Relaxed structures from a DFT study of CH3CH2CH3 adsorbed on Si/Ti-terminated C54-TiSi2(131) (axes a < b < c)

They can include metastable forms and reference structures, such as a clean host or a free molecule. Learned potentials proposed many of the starting structures, and made any amorphous part.

A slab (C3H8Si48Ti24), relaxed in rev-vdW-DF2 with the first 36 atoms held:
83
Lattice="11.2998 0 0 -0.3276 9.7828 0 0 0 25" pbc="T T F"
Ti 2.534 0.134 6.02
Si -0.004 1.211 6
Si 8.731 2.317 6.04
Ti 6.192 3.394 6.02
Si 3.653 4.472 6
Si 1.088 5.578 6.04
Ti 9.849 6.655 6.02
Si 7.311 7.733 6
Si 4.746 8.839 6.04
Si 6.667 0.95 6.575
Si 4.103 2.057 6.615
Ti 1.564 3.134 6.596
Si 10.325 4.211 6.575
Si 7.76 5.317 6.615
Ti 5.221 6.395 6.596
Si 2.682 7.472 6.575
Si 0.117 8.578 6.615
Ti 8.879 9.656 6.596
Si 4.083 0.167 8.302
Si 1.518 1.274 8.342
Ti 10.279 2.351 8.322
Si 7.74 3.428 8.302
Si 5.175 4.535 8.342
Ti 2.636 5.612 8.322
Si 0.098 6.689 8.302
Si 8.832 7.796 8.342
Ti 6.294 8.873 8.322
Si 8.189 1.013 8.918
Ti 5.651 2.09 8.898
Si 3.112 3.168 8.878
Si 0.547 4.274 8.918
Ti 9.308 5.351 8.898
Si 6.769 6.428 8.878
Si 4.204 7.535 8.918
Ti 1.666 8.612 8.898
Si 10.427 9.69 8.878
Si 0.515 2.391 10.627
Si 4.173 5.653 10.629
Si 7.829 8.911 10.623
Si 5.602 0.262 10.684
Ti 3.045 1.333 10.687
Si 9.26 3.518 10.68
Ti 6.705 4.592 10.68
Si 1.62 6.783 10.681
Ti 10.359 7.851 10.684
Ti 9.735 1.037 11.195
Si 7.229 2.15 11.192
Ti 2.085 4.303 11.195
Si 10.888 5.408 11.177
Ti 5.746 7.566 11.215
Si 3.246 8.672 11.18
Si 0.952 0.001 11.279
Si 4.615 3.262 11.29
Si 8.263 6.524 11.284
Ti 7.136 0.277 12.888
Si 4.687 1.29 12.916
Ti 10.789 3.545 12.889
Si 8.344 4.538 12.892
Ti 3.148 6.815 12.893
Si 0.698 7.808 12.909
Si 1.979 2.477 12.976
Si 5.635 5.726 12.966
Si 9.286 8.995 12.966
Ti 2.555 0.007 13.441
Ti 9.871 6.523 13.44
Si 11.262 1.052 13.485
Si 8.771 2.082 13.498
Ti 6.217 3.27 13.504
Si 3.585 4.331 13.463
Si 1.107 5.37 13.517
Si 7.285 7.57 13.502
Si 4.761 8.639 13.527
H 7.029 3.843 15.396
H 5.358 3.037 15.472
C 6.204 3.476 16.069
H 5.268 5.451 16.144
H 7.148 1.531 16.389
C 5.662 4.685 16.826
C 6.772 2.384 16.971
H 6.459 5.142 17.432
H 4.852 4.379 17.505
H 7.603 2.78 17.574
H 5.995 2.02 17.66

A slab (C3H8Si48Ti24), relaxed in rev-vdW-DF2 with the first 36 atoms held:
83
Lattice="11.2998 0 0 -0.3276 9.7828 0 0 0 25" pbc="T T F"
Ti 2.534 0.134 6.02
Si -0.004 1.211 6
Si 8.731 2.317 6.04
Ti 6.192 3.394 6.02
Si 3.653 4.472 6
Si 1.088 5.578 6.04
Ti 9.849 6.655 6.02
Si 7.311 7.733 6
Si 4.746 8.839 6.04
Si 6.667 0.95 6.575
Si 4.103 2.057 6.615
Ti 1.564 3.134 6.596
Si 10.325 4.211 6.575
Si 7.76 5.317 6.615
Ti 5.221 6.395 6.596
Si 2.682 7.472 6.575
Si 0.117 8.578 6.615
Ti 8.879 9.656 6.596
Si 4.083 0.167 8.302
Si 1.518 1.274 8.342
Ti 10.279 2.351 8.322
Si 7.74 3.428 8.302
Si 5.175 4.535 8.342
Ti 2.636 5.612 8.322
Si 0.098 6.689 8.302
Si 8.832 7.796 8.342
Ti 6.294 8.873 8.322
Si 8.189 1.013 8.918
Ti 5.651 2.09 8.898
Si 3.112 3.168 8.878
Si 0.547 4.274 8.918
Ti 9.308 5.351 8.898
Si 6.769 6.428 8.878
Si 4.204 7.535 8.918
Ti 1.666 8.612 8.898
Si 10.427 9.69 8.878
Si 0.515 2.391 10.627
Si 4.173 5.653 10.628
Si 7.829 8.912 10.623
Si 5.603 0.261 10.683
Ti 3.044 1.332 10.686
Si 9.261 3.518 10.68
Ti 6.705 4.592 10.679
Si 1.62 6.783 10.681
Ti 10.359 7.851 10.685
Ti 9.735 1.038 11.198
Si 7.23 2.15 11.193
Ti 2.086 4.303 11.195
Si 10.889 5.407 11.177
Ti 5.746 7.566 11.213
Si 3.246 8.672 11.18
Si 0.952 0.001 11.279
Si 4.616 3.262 11.288
Si 8.263 6.524 11.284
Ti 7.135 0.276 12.89
Si 4.686 1.29 12.91
Ti 10.79 3.545 12.889
Si 8.345 4.537 12.89
Ti 3.148 6.813 12.893
Si 0.698 7.807 12.908
Si 1.978 2.477 12.978
Si 5.633 5.728 12.965
Si 9.286 8.994 12.967
Ti 2.556 0.007 13.441
Ti 9.871 6.522 13.44
Si 11.262 1.052 13.485
Si 8.768 2.084 13.506
Ti 6.218 3.269 13.5
Si 3.59 4.327 13.461
Si 1.109 5.368 13.52
Si 7.284 7.568 13.5
Si 4.761 8.637 13.527
H 6.944 3.976 15.424
H 5.435 2.864 15.472
C 6.155 3.493 16.056
H 4.996 5.312 16.126
H 6.688 2.787 16.71
C 5.377 4.554 16.83
H 3.497 3.467 16.927
H 6.069 5.078 17.51
C 4.215 3.946 17.612
H 3.671 4.716 18.177
H 4.565 3.184 18.325

A slab (C3H8Si48Ti24), relaxed in rev-vdW-DF2 with the first 36 atoms held:
83
Lattice="11.2998 0 0 -0.3276 9.7828 0 0 0 25" pbc="T T F"
Ti 2.534 0.134 6.02
Si -0.004 1.211 6
Si 8.731 2.317 6.04
Ti 6.192 3.394 6.02
Si 3.653 4.472 6
Si 1.088 5.578 6.04
Ti 9.849 6.655 6.02
Si 7.311 7.733 6
Si 4.746 8.839 6.04
Si 6.667 0.95 6.575
Si 4.103 2.057 6.615
Ti 1.564 3.134 6.596
Si 10.325 4.211 6.575
Si 7.76 5.317 6.615
Ti 5.221 6.395 6.596
Si 2.682 7.472 6.575
Si 0.117 8.578 6.615
Ti 8.879 9.656 6.596
Si 4.083 0.167 8.302
Si 1.518 1.274 8.342
Ti 10.279 2.351 8.322
Si 7.74 3.428 8.302
Si 5.175 4.535 8.342
Ti 2.636 5.612 8.322
Si 0.098 6.689 8.302
Si 8.832 7.796 8.342
Ti 6.294 8.873 8.322
Si 8.189 1.013 8.918
Ti 5.651 2.09 8.898
Si 3.112 3.168 8.878
Si 0.547 4.274 8.918
Ti 9.308 5.351 8.898
Si 6.769 6.428 8.878
Si 4.204 7.535 8.918
Ti 1.666 8.612 8.898
Si 10.427 9.69 8.878
Si 0.516 2.392 10.629
Si 4.172 5.65 10.623
Si 7.83 8.913 10.627
Si 5.603 0.257 10.68
Ti 3.047 1.331 10.68
Si 9.262 3.522 10.681
Ti 6.702 4.59 10.685
Si 1.617 6.783 10.684
Ti 10.36 7.854 10.687
Ti 9.728 1.042 11.195
Si 7.231 2.147 11.177
Ti 2.089 4.305 11.214
Si 10.888 5.411 11.18
Ti 5.751 7.559 11.195
Si 3.244 8.672 11.192
Si 0.958 0.001 11.291
Si 4.606 3.263 11.284
Si 8.267 6.523 11.279
Ti 7.132 0.284 12.889
Si 4.687 1.278 12.892
Ti 10.791 3.553 12.893
Si 8.341 4.546 12.908
Ti 3.151 6.798 12.888
Si 0.702 7.811 12.915
Si 1.977 2.465 12.966
Si 5.628 5.735 12.967
Si 9.294 8.999 12.977
Ti 6.214 3.262 13.44
Ti 9.871 6.529 13.441
Ti 2.56 0.009 13.504
Si 11.23 1.069 13.464
Si 8.751 2.109 13.517
Si 3.628 4.308 13.501
Si 1.104 5.377 13.528
Si 7.277 7.574 13.485
Si 4.786 8.603 13.497
H 3.358 0.615 15.393
H 1.404 9.506 15.483
C 2.557 0.209 16.073
H 1.521 2.134 16.149
H 3.275 8.1 16.395
C 1.958 1.39 16.831
C 2.86 8.934 16.976
H 2.734 1.888 17.431
H 1.168 1.044 17.515
H 3.673 9.377 17.57
H 2.108 8.534 17.673

A slab (C3H8Si48Ti24), relaxed in rev-vdW-DF2 with the first 36 atoms held:
83
Lattice="11.2998 0 0 -0.3276 9.7828 0 0 0 25" pbc="T T F"
Ti 2.534 0.134 6.02
Si -0.004 1.211 6
Si 8.731 2.317 6.04
Ti 6.192 3.394 6.02
Si 3.653 4.472 6
Si 1.088 5.578 6.04
Ti 9.849 6.655 6.02
Si 7.311 7.733 6
Si 4.746 8.839 6.04
Si 6.667 0.95 6.575
Si 4.103 2.057 6.615
Ti 1.564 3.134 6.596
Si 10.325 4.211 6.575
Si 7.76 5.317 6.615
Ti 5.221 6.395 6.596
Si 2.682 7.472 6.575
Si 0.117 8.578 6.615
Ti 8.879 9.656 6.596
Si 4.083 0.167 8.302
Si 1.518 1.274 8.342
Ti 10.279 2.351 8.322
Si 7.74 3.428 8.302
Si 5.175 4.535 8.342
Ti 2.636 5.612 8.322
Si 0.098 6.689 8.302
Si 8.832 7.796 8.342
Ti 6.294 8.873 8.322
Si 8.189 1.013 8.918
Ti 5.651 2.09 8.898
Si 3.112 3.168 8.878
Si 0.547 4.274 8.918
Ti 9.308 5.351 8.898
Si 6.769 6.428 8.878
Si 4.204 7.535 8.918
Ti 1.666 8.612 8.898
Si 10.427 9.69 8.878
Si 0.515 2.391 10.627
Si 4.173 5.653 10.629
Si 7.829 8.911 10.623
Si 5.602 0.261 10.683
Ti 3.045 1.332 10.686
Si 9.26 3.518 10.68
Ti 6.705 4.592 10.68
Si 1.62 6.783 10.681
Ti 10.359 7.851 10.684
Ti 9.735 1.037 11.195
Si 7.228 2.15 11.192
Ti 2.086 4.303 11.195
Si 10.888 5.407 11.177
Ti 5.746 7.566 11.214
Si 3.246 8.672 11.181
Si 0.952 0.001 11.279
Si 4.616 3.262 11.29
Si 8.263 6.524 11.284
Ti 7.136 0.276 12.888
Si 4.687 1.289 12.914
Ti 10.789 3.545 12.889
Si 8.344 4.538 12.893
Ti 3.148 6.814 12.893
Si 0.698 7.808 12.908
Si 1.979 2.477 12.977
Si 5.634 5.727 12.966
Si 9.286 8.995 12.966
Ti 2.556 0.007 13.442
Ti 9.871 6.523 13.44
Si 11.261 1.052 13.486
Si 8.77 2.082 13.497
Ti 6.217 3.27 13.505
Si 3.588 4.328 13.464
Si 1.108 5.37 13.518
Si 7.285 7.569 13.502
Si 4.761 8.637 13.528
H 6.995 3.908 15.39
H 5.411 2.946 15.491
C 6.215 3.47 16.076
H 5.096 5.348 16.153
H 7.342 1.626 16.4
C 5.569 4.627 16.834
C 6.896 2.446 16.979
H 6.327 5.16 17.428
H 4.8 4.248 17.523
H 7.694 2.926 17.566
H 6.167 2.019 17.684

A slab (C3H8Si48Ti24), relaxed in rev-vdW-DF2 with the first 36 atoms held:
83
Lattice="11.2998 0 0 -0.3276 9.7828 0 0 0 25" pbc="T T F"
Ti 2.534 0.134 6.02
Si -0.004 1.211 6
Si 8.731 2.317 6.04
Ti 6.192 3.394 6.02
Si 3.653 4.472 6
Si 1.088 5.578 6.04
Ti 9.849 6.655 6.02
Si 7.311 7.733 6
Si 4.746 8.839 6.04
Si 6.667 0.95 6.575
Si 4.103 2.057 6.615
Ti 1.564 3.134 6.596
Si 10.325 4.211 6.575
Si 7.76 5.317 6.615
Ti 5.221 6.395 6.596
Si 2.682 7.472 6.575
Si 0.117 8.578 6.615
Ti 8.879 9.656 6.596
Si 4.083 0.167 8.302
Si 1.518 1.274 8.342
Ti 10.279 2.351 8.322
Si 7.74 3.428 8.302
Si 5.175 4.535 8.342
Ti 2.636 5.612 8.322
Si 0.098 6.689 8.302
Si 8.832 7.796 8.342
Ti 6.294 8.873 8.322
Si 8.189 1.013 8.918
Ti 5.651 2.09 8.898
Si 3.112 3.168 8.878
Si 0.547 4.274 8.918
Ti 9.308 5.351 8.898
Si 6.769 6.428 8.878
Si 4.204 7.535 8.918
Ti 1.666 8.612 8.898
Si 10.427 9.69 8.878
Si 0.516 2.391 10.626
Si 4.172 5.653 10.625
Si 7.83 8.911 10.622
Si 5.602 0.261 10.682
Ti 3.045 1.331 10.685
Si 9.26 3.519 10.682
Ti 6.705 4.591 10.676
Si 1.619 6.782 10.682
Ti 10.359 7.851 10.684
Ti 9.735 1.037 11.197
Si 7.227 2.151 11.192
Ti 2.088 4.303 11.203
Si 10.888 5.407 11.179
Ti 5.747 7.568 11.208
Si 3.245 8.67 11.181
Si 0.952 0.001 11.28
Si 4.614 3.264 11.294
Si 8.264 6.522 11.283
Ti 7.135 0.275 12.887
Si 4.685 1.288 12.908
Ti 10.789 3.543 12.889
Si 8.342 4.538 12.9
Ti 3.147 6.809 12.894
Si 0.697 7.807 12.909
Si 1.973 2.471 12.971
Si 5.625 5.73 12.95
Si 9.284 8.992 12.966
Ti 2.556 0.005 13.444
Ti 9.87 6.521 13.442
Si 11.259 1.05 13.488
Si 8.762 2.087 13.496
Ti 6.209 3.272 13.503
Si 3.599 4.317 13.481
Si 1.104 5.37 13.52
Si 7.28 7.564 13.499
Si 4.762 8.633 13.526
H 6.469 4.372 15.296
H 6.045 2.581 15.654
C 6.337 3.572 16.074
H 8.403 2.985 16.274
H 8.294 5.499 16.478
H 5.48 3.919 16.67
C 7.626 3.47 16.887
C 8.112 4.843 17.346
H 7.454 2.812 17.754
H 9.05 4.765 17.914
H 7.367 5.342 17.984
